Relaxed point defects in CuGaBPO6 (Cc)

Each is one defect in a periodic cell, named by the atoms that it adds and removes. Nearby atoms may have rearranged, and its site needn't be the most stable one. Unless it was free, the lattice is the bulk crystal's, which may come from another functional.

O in place of one Ga atom (B6Cu6Ga5O37P6, charge -1), loosely relaxed in r2SCAN:
60
Lattice="1.4902 -8.2428 4.7672 1.4902 8.2428 4.7672 -9.7614 0 4.7897" pbc="T T T"
Cu -0.685 -0.129 1.157
O -1.227 2.612 2.663
O -1.814 -1.829 3.4
Cu -1.642 0.033 3.534
O -1.64 1.898 3.776
B -2.838 2.573 4.491
B 0.917 -5.802 4.739
O -1.874 -4.408 4.752
O -2.477 3.96 4.753
Ga -1.56 -2.622 5.071
O 1.212 -4.463 5.179
O -7.453 -2.319 5.374
O 0.139 -2.293 5.62
O 0.341 -6.677 5.742
O -3.025 1.812 5.711
P -6.339 -3.196 5.904
Cu -2.944 -0.023 5.876
P -2.566 5.018 5.875
O -1.267 5.798 6.003
O -5.101 -2.312 6.07
P 1.225 -3.266 6.176
O -2.786 -1.839 6.187
O 1.038 6.301 6.201
B -3.894 -2.457 6.916
B -0.075 5.697 6.91
O -3.567 -3.895 7.134
O 0.237 4.276 7.127
O -2.906 4.321 7.197
O -6.97 4.471 7.22
O -6.74 -3.819 7.258
O -8.173 2.186 7.329
Ga -2.745 2.509 7.428
Ga -6.66 -5.641 7.516
O 1.08 -3.549 7.628
O -4.843 -5.965 7.823
O -0.963 2.16 7.757
P -7.311 3.145 8.015
P -3.755 -4.983 8.21
O -4.123 -1.773 8.18
P 0.076 3.187 8.206
O -2.457 -5.797 8.322
O -5.889 2.54 8.28
O 1.412 2.485 8.344
Cu -3.987 0.049 8.409
O -3.726 1.834 8.807
O -7.641 -6.409 8.856
B -4.927 2.559 9.347
O -7.793 3.682 9.416
O -4.069 -4.34 9.562
O -4.467 3.932 9.681
Ga -7.727 5.48 9.683
Ga -3.915 -2.536 9.846
O -2.152 -2.208 10.298
O -5.414 1.903 10.578
O -7.179 -2.545 10.695
Cu -5.272 0.086 10.742
O -5.005 -1.699 11.018
B -6.082 -2.473 11.675
O -6.473 -1.773 12.912
Cu -6.336 0.038 13.205

O in place of one Ga atom (B6Cu6Ga5O37P6, charge -3), loosely relaxed in r2SCAN:
60
Lattice="1.4902 -8.2428 4.7672 1.4902 8.2428 4.7672 -9.7614 0 4.7897" pbc="T T T"
Cu -0.685 -0.167 1.058
O -1.891 -1.962 3.301
Cu -1.626 -0.135 3.312
O -1.281 1.615 3.398
O -3.945 2.429 3.648
B 0.976 -5.873 4.605
O -1.765 -4.415 4.648
O -1.832 1.781 4.772
B -3.021 2.554 4.813
O -2.771 4.036 4.906
O 1.265 -4.476 4.954
Ga -1.526 -2.609 4.989
O -7.392 -2.251 5.359
O 0.433 -6.704 5.511
O 0.199 -2.313 5.455
P -6.279 -3.117 5.92
Cu -2.99 0.147 5.931
O -1.32 5.831 5.907
O -3.633 2.012 6.045
P -2.641 5.077 6.013
P 1.195 -3.385 6.053
O -5.031 -2.254 6.111
O -2.714 -1.742 6.118
O 1.026 6.227 6.14
B -0.121 5.632 6.805
B -3.75 -2.388 6.902
O 0.103 4.189 6.942
O -3.373 -3.832 7.101
O -6.802 4.546 7.137
O -7.967 2.253 7.174
O -6.705 -3.73 7.267
O 0.891 -3.756 7.438
O -2.764 4.416 7.391
Ga -6.599 -5.563 7.465
O -4.757 -5.878 7.595
Ga -2.753 2.57 7.566
O -0.976 2.109 7.784
P -7.15 3.208 7.911
P -3.683 -4.948 8.136
O 1.474 2.506 8.097
P 0.113 3.154 8.089
O -3.938 -1.732 8.185
O -5.729 2.623 8.224
Cu -3.869 0.096 8.48
O -7.546 -6.414 8.712
O -3.647 1.872 8.999
O -7.68 3.726 9.297
O -4.196 -4.286 9.422
B -4.872 2.608 9.38
Ga -7.678 5.518 9.634
O -4.407 3.997 9.719
Ga -3.922 -2.528 9.855
O -2.275 -2.145 10.599
O -5.486 1.999 10.55
O -7.181 -2.663 10.67
Cu -5.364 0.166 10.689
O -5.103 -1.628 10.88
B -6.088 -2.467 11.597
O -6.477 -1.804 12.838
Cu -6.31 0.02 13.139

O in place of one Ga atom (B6Cu6Ga5O37P6, charge -2, atomic moments summing to 1 μB), loosely relaxed in r2SCAN:
60
Lattice="1.4902 -8.2428 4.7672 1.4902 8.2428 4.7672 -9.7614 0 4.7897" pbc="T T T"
Cu -0.73 -0.13 0.98
Cu -1.485 0.016 3.217
O -1.791 -1.827 3.328
O -1.212 1.781 3.264
O -3.901 2.448 3.644
B 0.936 -5.854 4.566
O -1.789 -4.384 4.632
O -1.753 1.739 4.602
B -2.955 2.55 4.782
O -2.62 3.987 4.943
O 1.255 -4.485 4.962
Ga -1.532 -2.593 5.009
O -7.426 -2.288 5.389
O 0.334 -6.691 5.46
O 0.19 -2.314 5.484
P -6.3 -3.147 5.935
Cu -3.058 0.096 6.01
O -3.488 1.951 6.01
P -2.623 5.069 6.026
O -1.342 5.899 5.983
P 1.184 -3.396 6.068
O -5.056 -2.276 6.115
O -2.746 -1.761 6.126
O 1.003 6.299 6.094
B -0.111 5.715 6.827
B -3.787 -2.413 6.912
O 0.138 4.284 6.963
O -3.408 -3.852 7.115
O -7.998 2.237 7.181
O -6.824 4.534 7.174
O -6.702 -3.766 7.287
O 0.877 -3.782 7.449
O -2.792 4.422 7.407
Ga -6.581 -5.594 7.488
Ga -2.753 2.588 7.587
O -4.744 -5.924 7.656
O -0.96 2.165 7.72
P -7.176 3.184 7.928
O 1.477 2.56 8.076
P 0.113 3.206 8.07
P -3.676 -4.966 8.161
O -3.975 -1.751 8.192
O -5.757 2.592 8.241
Cu -3.882 0.071 8.499
O -7.581 -6.444 8.712
O -3.658 1.853 8.986
O -7.72 3.685 9.318
B -4.886 2.587 9.39
O -4.151 -4.322 9.468
Ga -7.693 5.474 9.645
O -4.427 3.972 9.727
Ga -3.951 -2.547 9.862
O -2.273 -2.198 10.533
O -5.475 1.969 10.571
O -7.191 -2.679 10.69
Cu -5.363 0.142 10.682
O -5.112 -1.644 10.91
B -6.106 -2.484 11.619
O -6.501 -1.811 12.864
Cu -6.323 0.005 13.104

O in place of one B atom (B5Cu6Ga6O37P6, charge -1), loosely relaxed in r2SCAN:
60
Lattice="1.4902 -8.2428 4.7672 1.4902 8.2428 4.7672 -9.7614 0 4.7897" pbc="T T T"
Cu -0.639 0.063 1.11
Ga -0.581 2.657 2.631
O -2.07 -1.817 3.267
O 1.043 2.292 3.37
Cu -1.883 0.019 3.486
O -3.973 2.326 3.515
O -1.712 1.841 3.82
B 1.173 -5.625 4.459
B -2.858 2.445 4.496
O -1.903 -4.461 4.606
O 1.465 -4.212 4.79
O -2.593 3.882 4.765
Ga -1.776 -2.645 4.891
O -0.012 -2.228 5.202
O 0.877 -6.35 5.701
P 1.066 -3.121 5.796
O -3.165 1.756 5.751
O -3.751 5.857 5.775
O -7.439 -1.981 5.855
Cu -2.949 -0.066 5.919
P -2.596 4.883 5.938
O -1.283 5.66 5.864
O 0.926 6.482 6.146
O -2.686 -1.871 6.25
O -5.006 -2.11 6.264
P -6.321 -2.91 6.357
B -0.137 5.76 6.811
B -3.776 -2.468 7.016
Ga -6.51 -5.323 7.147
O -3.506 -3.925 7.123
O 0.537 -3.801 7.075
O -7.872 4.341 7.124
O 0.419 4.406 7.099
O -2.748 4.173 7.283
O -0.752 2.187 7.436
Ga -2.617 2.341 7.436
O -4.819 -6.006 7.559
O -6.252 2.566 7.71
O -6.537 -3.452 7.791
P -3.754 -5.087 8.116
P 0.172 3.22 8.058
P -7.496 3.235 8.155
O -7.906 6.523 8.235
O -3.857 -1.886 8.337
O 1.494 2.52 8.303
O -7.497 -6.222 8.48
Cu -3.364 -0.156 8.61
O -3.073 1.549 9.013
O -4.947 1.838 9.236
O -4.166 -4.549 9.496
O -7.494 3.914 9.554
Ga -3.96 -2.801 9.919
Ga -7.548 5.713 9.864
O -4.745 4.047 10.315
O -5.34 1.54 10.493
Cu -5.228 -0.236 10.775
O -7.537 -2.16 10.883
O -5.142 -2.037 11.038
B -6.355 -2.472 11.739
Cu -6.208 0.151 13.093

O in place of one B atom (B5Cu6Ga6O37P6, charge -3), loosely relaxed in r2SCAN:
60
Lattice="1.4902 -8.2428 4.7672 1.4902 8.2428 4.7672 -9.7614 0 4.7897" pbc="T T T"
Cu -0.655 0.14 1.085
Ga -0.463 2.707 2.725
O -1.956 -1.779 3.23
Cu -1.798 0.054 3.494
O -3.949 2.278 3.533
O -1.635 1.87 3.862
O -1.876 -4.435 4.504
B -2.818 2.434 4.519
B 1.161 -5.591 4.62
O -2.578 3.883 4.752
O 1.359 -4.133 4.887
Ga -1.745 -2.642 4.851
O -0.061 -2.16 5.408
O -7.384 -2.141 5.723
O -3.663 5.891 5.746
O 0.663 -6.256 5.828
O -3.106 1.757 5.76
P 1.069 -3.045 5.917
P -2.551 4.869 5.938
O -1.197 5.585 5.874
Cu -2.943 -0.076 5.951
O 0.967 6.542 6.052
O -5.016 -2.316 6.178
O -2.732 -1.911 6.162
P -6.332 -3.123 6.274
B -0.018 5.786 6.782
B -3.788 -2.546 6.951
O -7.763 4.422 7.014
O -3.444 -3.999 7.099
O 0.655 4.502 7.113
Ga -6.632 -5.484 7.243
O -0.627 2.337 7.214
O 0.682 -3.717 7.252
O -2.737 4.171 7.273
Ga -2.543 2.316 7.479
O -4.844 -6.03 7.636
O -6.004 2.769 7.613
O -6.613 -3.548 7.731
O -8.504 2.268 7.911
P -7.315 3.28 8.012
P 0.283 3.264 7.98
P -3.737 -5.126 8.124
O -3.879 -1.915 8.238
O 1.56 2.536 8.337
Cu -3.501 -0.111 8.553
O -7.413 -6.171 8.906
O -2.857 1.495 8.982
O -7.524 3.942 9.416
O -4.078 -4.507 9.485
O -6.128 1.344 9.832
Ga -7.534 5.729 9.753
Ga -3.886 -2.739 9.871
Cu -5.459 -0.276 10.149
O -4.737 3.79 10.322
O -7.519 -2.078 10.871
O -5.101 -1.927 10.912
O -6.369 1.567 11.308
B -6.267 -2.39 11.663
O -6.326 -1.645 12.924
Cu -6.234 0.253 13.078

O in place of one B atom (B5Cu6Ga6O37P6, charge -2, atomic moments summing to 1 μB), loosely relaxed in r2SCAN:
60
Lattice="1.4902 -8.2428 4.7672 1.4902 8.2428 4.7672 -9.7614 0 4.7897" pbc="T T T"
Cu -0.69 0.139 1.096
Ga -0.445 2.704 2.702
O -1.949 -1.771 3.257
Cu -1.775 0.062 3.506
O -3.908 2.283 3.521
O -1.593 1.88 3.875
O -1.843 -4.425 4.541
B -2.788 2.443 4.518
B 1.155 -5.579 4.607
O -2.565 3.885 4.77
O 1.392 -4.129 4.9
Ga -1.731 -2.628 4.88
O -0.041 -2.163 5.435
O 0.653 -6.255 5.803
O -7.433 -2.172 5.828
O -3.092 1.75 5.755
P 1.104 -3.036 5.93
Cu -2.956 -0.078 5.91
P -2.575 4.883 5.947
O -1.253 5.65 5.896
O 0.934 6.54 6.043
O -5.026 -2.368 6.139
O -2.749 -1.9 6.185
P -6.352 -3.144 6.333
B -0.062 5.798 6.784
B -3.81 -2.564 6.942
O -7.647 4.47 6.951
O -3.431 -3.999 7.105
O 0.569 4.484 7.085
Ga -6.587 -5.491 7.293
O 0.737 -3.711 7.267
O -0.667 2.294 7.323
O -2.748 4.18 7.286
Ga -2.585 2.337 7.477
O -4.801 -6.06 7.611
O -5.952 2.798 7.653
O -6.533 -3.564 7.808
O -8.456 2.295 7.794
P -7.287 3.316 7.965
P 0.271 3.266 8.001
P -3.707 -5.142 8.116
O -3.956 -1.942 8.238
O 1.589 2.575 8.296
Cu -3.598 -0.158 8.5
O -7.413 -6.184 8.885
O -3.017 1.445 8.926
O -7.589 3.945 9.369
O -4.087 -4.555 9.485
O -6.17 1.413 9.799
Ga -7.552 5.715 9.77
Ga -3.933 -2.792 9.871
Cu -5.452 -0.182 10.066
O -4.844 3.761 10.375
O -2.23 -2.379 10.5
O -7.498 -2.045 10.885
O -5.107 -1.836 10.85
O -6.218 1.418 11.253
B -6.23 -2.345 11.648
O -6.254 -1.638 12.929
Cu -6.168 0.227 13.186

Cu in place of one O atom (B6Cu7Ga6O35P6, charge +1), loosely relaxed in r2SCAN:
60
Lattice="1.4902 -8.2428 4.7672 1.4902 8.2428 4.7672 -9.7614 0 4.7897" pbc="T T T"
Cu -0.814 -0.044 1.098
Ga -0.393 2.262 2.537
O -1.533 -1.818 3.626
Cu -1.494 -0.019 3.788
O -1.545 1.833 3.936
Cu -1.568 4.7 4.043
B 0.904 -5.757 4.445
B -2.851 2.079 4.355
O -1.913 -4.465 4.73
O 1.269 -4.35 4.823
Ga -1.692 -2.71 5.2
O -7.433 -2.326 5.428
O -3.219 1.772 5.643
O 0.456 -6.461 5.66
O 0.011 -2.365 5.817
P -2.474 5.388 5.828
P 1.174 -3.312 5.943
P -6.313 -3.248 5.876
O -5.064 -2.38 6.021
Cu -3.014 -0.058 5.995
O 0.964 6.418 6.237
O -2.788 -1.856 6.354
O -1.397 6.285 6.501
O -2.981 4.415 6.938
B -3.951 -2.481 6.983
O 0.087 4.391 7.094
B -0.105 5.859 7.066
O -6.665 -3.908 7.218
O -3.604 -3.931 7.169
O -7.251 4.27 7.196
O 0.943 -4.101 7.288
Ga -2.828 2.65 7.28
Ga -6.5 -5.719 7.472
O -1.051 2.236 7.613
O -8.399 2.077 7.754
O -4.74 -6.015 8.026
P -0.018 3.236 8.112
O -2.27 -5.698 8.193
O -4.267 -1.824 8.232
O 1.327 2.51 8.199
P -7.411 3.151 8.244
O -8.033 6.361 8.204
P -3.669 -4.976 8.281
Cu -4.065 0.021 8.37
O -6.086 2.429 8.401
O -3.821 1.855 8.585
O -7.695 -6.429 8.657
B -4.916 2.5 9.317
O -7.906 3.759 9.568
O -4.538 3.907 9.584
O -3.811 -4.333 9.651
Ga -7.711 5.576 9.846
Ga -3.84 -2.497 9.905
O -2.171 -1.89 10.351
O -5.216 1.792 10.561
O -7.3 -2.525 10.787
Cu -5.206 -0.038 10.771
O -5.051 -1.856 11.1
B -6.148 -2.552 11.742
Cu -6.392 -0.03 13.118

Cu in place of one O atom (B6Cu7Ga6O35P6, charge -1), loosely relaxed in r2SCAN:
60
Lattice="1.4902 -8.2428 4.7672 1.4902 8.2428 4.7672 -9.7614 0 4.7897" pbc="T T T"
Cu 0.106 -0.211 2.014
Ga -0.649 2.036 2.413
O -1.86 -1.895 3.406
Cu -1.843 -0.052 3.675
O -1.748 1.798 3.922
B 0.821 -5.759 4.445
B -2.826 2.527 4.537
O -1.851 -4.478 4.601
O 1.266 -4.326 4.711
O -2.438 3.957 4.819
Ga -1.664 -2.707 5.059
O -7.403 -2.318 5.357
O 0.152 -6.369 5.489
O -0.009 -2.489 5.829
O -3.254 1.859 5.785
Cu -3.028 0.013 5.938
P -2.575 5.036 5.914
P 1.18 -3.45 5.968
P -6.285 -3.147 5.965
O -1.321 5.915 5.972
O -5.125 -2.185 6.193
O -2.793 -1.82 6.198
O 1.04 6.293 6.239
O 0.064 4.263 6.946
B -0.133 5.72 6.862
B -3.878 -2.401 6.979
O 1.079 -4.294 7.229
O -3.595 -3.852 7.15
O -6.977 4.489 7.152
O -6.741 -3.785 7.289
O -2.828 4.356 7.267
Cu -8.179 1.454 7.354
Ga -2.75 2.525 7.431
Ga -6.653 -5.622 7.493
O -0.961 2.088 7.621
O -4.845 -5.956 7.795
O 1.439 2.543 8
P -7.114 3.193 8.042
P 0.047 3.162 8.014
P -3.773 -4.962 8.212
O -5.62 2.773 8.249
O -2.465 -5.726 8.327
O -4.04 -1.73 8.255
Cu -3.862 0.083 8.525
O -7.68 -6.43 8.756
O -3.581 1.873 8.924
B -4.749 2.631 9.409
O -7.676 3.716 9.415
O -4.166 -4.331 9.554
Ga -7.695 5.516 9.749
O -4.277 3.984 9.805
Ga -3.971 -2.544 9.908
O -2.228 -2.246 10.387
O -5.39 1.964 10.538
Cu -5.333 0.133 10.713
O -7.324 -2.573 10.793
O -5.15 -1.67 10.972
B -6.158 -2.459 11.693
O -6.538 -1.819 12.945
Cu -6.373 0.002 13.223

Cu in place of one O atom (B6Cu7Ga6O35P6, charge -3), loosely relaxed in r2SCAN:
60
Lattice="1.4902 -8.2428 4.7672 1.4902 8.2428 4.7672 -9.7614 0 4.7897" pbc="T T T"
O -0.302 -1.994 1.626
Ga -0.17 1.955 2.575
Cu 0.581 -0.564 2.695
O -1.85 -1.907 3.448
Cu -1.738 -0.034 3.641
O -1.656 1.826 3.841
B -2.712 2.565 4.45
B 0.94 -5.859 4.518
O 1.278 -4.363 4.683
O -1.887 -4.495 4.754
O -2.304 3.99 4.753
Ga -1.703 -2.698 5.117
O -7.291 -2.404 5.237
O 0.559 -6.508 5.663
O -3.179 1.913 5.695
O -0.012 -2.514 5.796
P 1.196 -3.458 5.93
Cu -2.961 0.083 5.852
P -2.464 5.056 5.851
P -6.157 -3.127 5.957
O -1.152 5.851 5.969
O -5.074 -2.078 6.203
O -2.743 -1.708 6.243
B -0.022 5.679 6.944
O -7.383 4.269 7.022
B -3.857 -2.234 7.055
O 0.169 4.218 7.127
O 1.144 -4.258 7.199
O -3.526 -3.698 7.209
O -2.8 4.382 7.187
O -6.673 -3.72 7.286
Ga -6.598 -5.605 7.375
Ga -2.865 2.537 7.405
O -1.072 2.126 7.741
O -4.789 -5.809 7.861
Cu -7.758 1.139 8.036
P -3.686 -4.835 8.246
P 0.006 3.109 8.178
P -7.133 3.209 8.156
O -2.381 -5.63 8.256
O -4.054 -1.519 8.267
O 1.31 2.339 8.25
Cu -5.469 0.237 8.395
O -5.603 3.437 8.383
O -7.641 -6.454 8.606
O -3.892 1.822 8.686
Cu -7.354 -0.975 9.112
B -4.765 2.752 9.395
O -7.85 3.774 9.448
O -3.963 -4.199 9.607
Ga -7.643 5.564 9.77
Ga -3.872 -2.345 9.878
O -3.98 3.984 9.927
O -2.047 -2.163 10.271
O -5.429 2.096 10.461
O -7.353 -2.46 10.66
O -5.045 -1.801 11.095
B -6.116 -2.522 11.657
O -6.546 -1.877 12.92
Cu -6.334 -0.04 13.093

Cu in place of one O atom (B6Cu7Ga6O35P6, charge -2, atomic moments summing to 0.8 μB), loosely relaxed in r2SCAN:
60
Lattice="1.4902 -8.2428 4.7672 1.4902 8.2428 4.7672 -9.7614 0 4.7897" pbc="T T T"
O -0.301 -1.971 1.633
Ga -0.175 2.076 2.61
Cu 0.633 -0.63 2.722
O -1.831 -1.888 3.466
Cu -1.697 -0.027 3.653
O -1.614 1.828 3.837
B -2.694 2.569 4.45
B 0.982 -5.858 4.535
O 1.293 -4.363 4.705
O -1.896 -4.495 4.792
O -2.272 3.976 4.759
Ga -1.73 -2.698 5.136
O -7.31 -2.408 5.22
O 0.67 -6.533 5.704
O -3.153 1.9 5.684
O -0.02 -2.497 5.779
P 1.189 -3.427 5.921
P -6.182 -3.147 5.931
Cu -2.967 0.077 5.859
P -2.453 5.042 5.857
O -1.138 5.829 5.993
O -5.095 -2.105 6.184
O -2.768 -1.705 6.258
B -3.887 -2.251 7.049
O -7.405 4.297 6.991
B -0.013 5.679 6.967
O 1.146 -4.204 7.213
O -3.53 -3.704 7.203
O 0.218 4.227 7.179
O -2.809 4.367 7.187
Ga -6.578 -5.634 7.342
O -6.691 -3.752 7.254
Ga -2.854 2.525 7.401
O -4.768 -5.829 7.828
O -1.065 2.14 7.759
Cu -7.76 1.155 8.062
P -7.194 3.257 8.136
O -2.352 -5.627 8.246
P -3.673 -4.852 8.233
P 0.015 3.11 8.219
O -4.121 -1.545 8.269
O 1.305 2.318 8.328
O -5.661 3.39 8.348
Cu -5.378 0.206 8.463
O -7.625 -6.443 8.594
O -3.938 1.8 8.642
Cu -7.401 -0.948 9.163
B -4.8 2.734 9.368
O -7.898 3.812 9.424
O -3.96 -4.227 9.599
Ga -7.662 5.601 9.757
Ga -3.857 -2.377 9.88
O -4.024 3.961 9.882
O -2.035 -2.184 10.255
O -5.458 2.061 10.429
O -7.367 -2.416 10.643
O -5.06 -1.779 11.05
B -6.123 -2.485 11.633
O -6.547 -1.852 12.898
Cu -6.33 -0.021 13.08

Cu in place of one Ga atom (B6Cu7Ga5O36P6, charge -2), loosely relaxed in r2SCAN:
60
Lattice="1.4902 -8.2428 4.7672 1.4902 8.2428 4.7672 -9.7614 0 4.7897" pbc="T T T"
Cu -0.685 0.005 1.194
O -0.472 -1.84 1.468
Cu -0.753 2.127 2.638
O -1.889 -1.788 3.4
O -3.832 2.467 3.587
Cu -1.712 0.069 3.676
O -1.618 1.797 4.317
B 0.991 -5.762 4.468
O -1.77 -4.382 4.708
O 1.34 -4.353 4.747
B -2.766 2.495 4.678
O -2.46 3.969 4.9
Ga -1.585 -2.571 5.044
O -7.397 -2.255 5.423
O 0.509 -6.499 5.534
O 0.151 -2.283 5.51
P 1.2 -3.351 5.93
P -6.291 -3.192 5.872
O -3.35 1.908 5.905
P -2.577 5.078 5.941
O -5.012 -2.363 5.992
Cu -3.002 0.054 5.96
O -1.303 5.921 5.994
O -2.736 -1.792 6.24
B -3.836 -2.459 6.917
B -0.117 5.791 6.906
O -3.454 -3.885 7.137
O 0.177 4.348 7.062
O 0.882 -3.98 7.234
O -6.631 -3.821 7.232
O -7.075 4.372 7.2
O -2.864 4.45 7.319
Ga -6.508 -5.649 7.441
Ga -2.776 2.612 7.495
O -8.32 2.176 7.62
O -4.705 -5.993 7.722
O -0.99 2.215 7.743
O 1.419 2.506 8.12
P -7.363 3.161 8.15
P 0.088 3.231 8.121
P -3.64 -5.004 8.19
O -4.164 -1.798 8.175
O -5.973 2.471 8.298
Cu -4 0.035 8.409
O -7.588 -6.422 8.638
O -3.764 1.838 8.814
B -4.961 2.519 9.336
O -4.08 -4.369 9.519
O -7.739 3.778 9.534
O -4.546 3.933 9.616
Ga -3.934 -2.57 9.837
Ga -7.694 5.587 9.781
O -2.206 -2.193 10.342
O -5.398 1.863 10.56
O -7.227 -2.556 10.725
Cu -5.282 0.028 10.75
O -5.034 -1.78 11.035
B -6.132 -2.533 11.691
O -6.51 -1.843 12.925
Cu -6.363 -0.005 13.151

Cu in place of one Ga atom (B6Cu7Ga5O36P6, charge -1, atomic moments summing to 1 μB), loosely relaxed in r2SCAN:
60
Lattice="1.4902 -8.2428 4.7672 1.4902 8.2428 4.7672 -9.7614 0 4.7897" pbc="T T T"
Cu -0.671 0.001 1.14
O -0.469 -1.816 1.465
Cu -0.72 2.284 2.621
O -1.867 -1.757 3.415
O -3.799 2.489 3.575
Cu -1.717 0.082 3.715
O -1.577 1.834 4.236
B 1.015 -5.747 4.458
O -1.775 -4.387 4.733
O 1.358 -4.344 4.723
B -2.745 2.527 4.659
O -2.412 3.968 4.905
Ga -1.61 -2.577 5.056
O -7.402 -2.267 5.439
O 0.135 -2.27 5.484
O 0.593 -6.47 5.598
P 1.183 -3.328 5.887
P -6.296 -3.213 5.87
O -3.285 1.895 5.874
P -2.57 5.083 5.945
O -5.01 -2.392 5.979
Cu -3.008 0.051 5.994
O -1.291 5.915 6.019
O -2.748 -1.783 6.244
B -3.85 -2.468 6.917
B -0.104 5.803 6.922
O -3.446 -3.885 7.139
O 0.228 4.371 7.106
O 0.815 -3.983 7.182
O -6.621 -3.845 7.232
O -7.117 4.347 7.208
O -2.874 4.444 7.312
Ga -6.483 -5.668 7.433
Ga -2.783 2.61 7.495
O -4.681 -6.005 7.728
O -8.386 2.17 7.652
O -0.99 2.238 7.727
P 0.087 3.236 8.141
P -3.629 -5.003 8.192
O -4.184 -1.808 8.173
O 1.403 2.475 8.179
P -7.403 3.147 8.169
O -6.031 2.439 8.32
Cu -4.042 0.022 8.404
O -7.591 -6.43 8.626
O -3.801 1.824 8.775
B -4.987 2.502 9.33
O -4.055 -4.378 9.529
O -7.787 3.772 9.544
O -4.575 3.916 9.602
Ga -3.931 -2.574 9.835
Ga -7.685 5.581 9.794
O -2.192 -2.199 10.311
O -5.394 1.836 10.562
Cu -5.278 0.003 10.74
O -7.254 -2.549 10.755
O -5.043 -1.805 11.036
B -6.139 -2.546 11.704
O -6.505 -1.846 12.939
Cu -6.332 -0.013 13.123

Ga in place of one O atom (B6Cu6Ga7O35P6, charge +1), loosely relaxed in r2SCAN:
60
Lattice="1.4902 -8.2428 4.7672 1.4902 8.2428 4.7672 -9.7614 0 4.7897" pbc="T T T"
Cu -0.6 0.041 1.276
O -0.46 -1.788 1.573
Ga -0.169 2.621 2.767
O -1.97 -1.753 3.427
O -3.769 2.462 3.529
Cu -1.749 0.083 3.59
O -1.461 1.897 3.869
B -2.621 2.555 4.495
B 1.036 -5.717 4.559
O 1.38 -4.275 4.734
O -2.279 3.969 4.752
O -1.753 -4.309 4.928
Ga -1.667 -2.491 5.085
O -7.398 -2.178 5.405
O 0.149 -2.155 5.425
O -2.99 1.869 5.733
P -6.359 -3.233 5.76
P 1.188 -3.205 5.818
O -4.989 -2.562 5.833
P -2.527 5.075 5.797
O 0.887 -6.366 5.861
Cu -2.958 0.045 5.942
O -1.224 5.847 5.987
O -2.802 -1.765 6.3
B -3.921 -2.515 6.88
B -0.12 5.777 6.974
O -6.701 -3.87 7.116
O -2.986 4.447 7.124
O -3.453 -3.887 7.173
O 0.888 -3.821 7.167
O -7.294 4.328 7.194
O 0.242 4.354 7.271
Ga -6.471 -5.66 7.42
Ga -2.848 2.636 7.403
O -4.693 -6.004 7.77
O -1.111 2.328 7.966
O -4.384 -1.847 8.107
P -3.6 -5.025 8.204
Cu -4.306 0.005 8.204
P -7.72 3.243 8.243
P 0.032 3.261 8.348
O -4.151 1.847 8.425
O -6.514 2.305 8.463
O 1.302 2.406 8.478
O -7.64 -6.381 8.607
B -5.176 2.489 9.239
O -4.855 3.918 9.424
O -3.986 -4.4 9.56
Ga -7.473 -0.359 9.629
O -8.018 3.948 9.583
Ga -3.87 -2.573 9.747
Ga -7.696 5.74 9.824
O -2.096 -2.184 10.065
O -5.314 1.807 10.526
O -7.24 -2.388 10.671
Cu -5.169 -0.024 10.716
O -4.963 -1.847 11.038
B -6.097 -2.495 11.7
O -6.491 -1.78 12.898
Cu -6.37 0.05 13.093

Ga in place of one O atom (B6Cu6Ga7O35P6, charge +3), loosely relaxed in r2SCAN:
60
Lattice="1.4902 -8.2428 4.7672 1.4902 8.2428 4.7672 -9.7614 0 4.7897" pbc="T T T"
Cu -0.602 0.013 1.286
O -0.404 -1.807 1.649
Ga 0.235 2.441 2.813
O -1.954 -1.737 3.481
Cu -1.699 0.096 3.598
O -1.402 1.97 3.672
B 1.087 -5.734 4.48
B -2.389 2.615 4.595
O 1.394 -4.315 4.675
O -2.134 3.99 4.779
O -1.53 -4.455 5.1
Ga -1.597 -2.464 5.111
O 0.197 -2.227 5.445
O -7.368 -2.283 5.545
O -2.821 1.883 5.698
P -6.275 -3.289 5.849
P 1.237 -3.268 5.796
O 0.703 -6.341 5.883
O -4.958 -2.507 5.852
P -2.462 5.092 5.851
Cu -2.879 0.042 5.952
O -1.156 5.85 6.045
O -2.74 -1.773 6.315
Ga -0.807 -5.335 6.693
B -3.902 -2.481 6.87
B -0.078 5.815 7.031
O 0.7 -4.103 7.05
O -3.458 -3.91 7.071
O -2.923 4.415 7.141
O -6.498 -3.953 7.216
O -7.095 4.284 7.285
Ga -2.833 2.618 7.442
O 0.266 4.377 7.437
Ga -6.384 -5.76 7.477
O -4.576 -6.067 7.846
O -2.101 -5.644 8.073
O -4.299 -1.882 8.127
O -1.094 2.327 8.073
P -3.571 -4.983 8.151
O -7.887 6.392 8.221
Cu -4.194 -0.036 8.274
P -7.479 3.232 8.331
O 1.37 2.329 8.405
P 0.108 3.183 8.355
O -4.02 1.799 8.522
O -6.361 2.239 8.517
O -7.558 -6.436 8.738
B -5.051 2.423 9.344
O -3.749 -4.408 9.543
O -4.753 3.858 9.51
O -7.947 3.873 9.64
Ga -3.812 -2.552 9.781
Ga -7.633 5.695 9.912
O -2.02 -2.197 10.089
O -5.243 1.744 10.602
Cu -5.137 -0.086 10.763
O -7.215 -2.604 10.861
O -4.943 -1.904 11.054
B -6.022 -2.544 11.771
Cu -6.276 -0.018 13.165
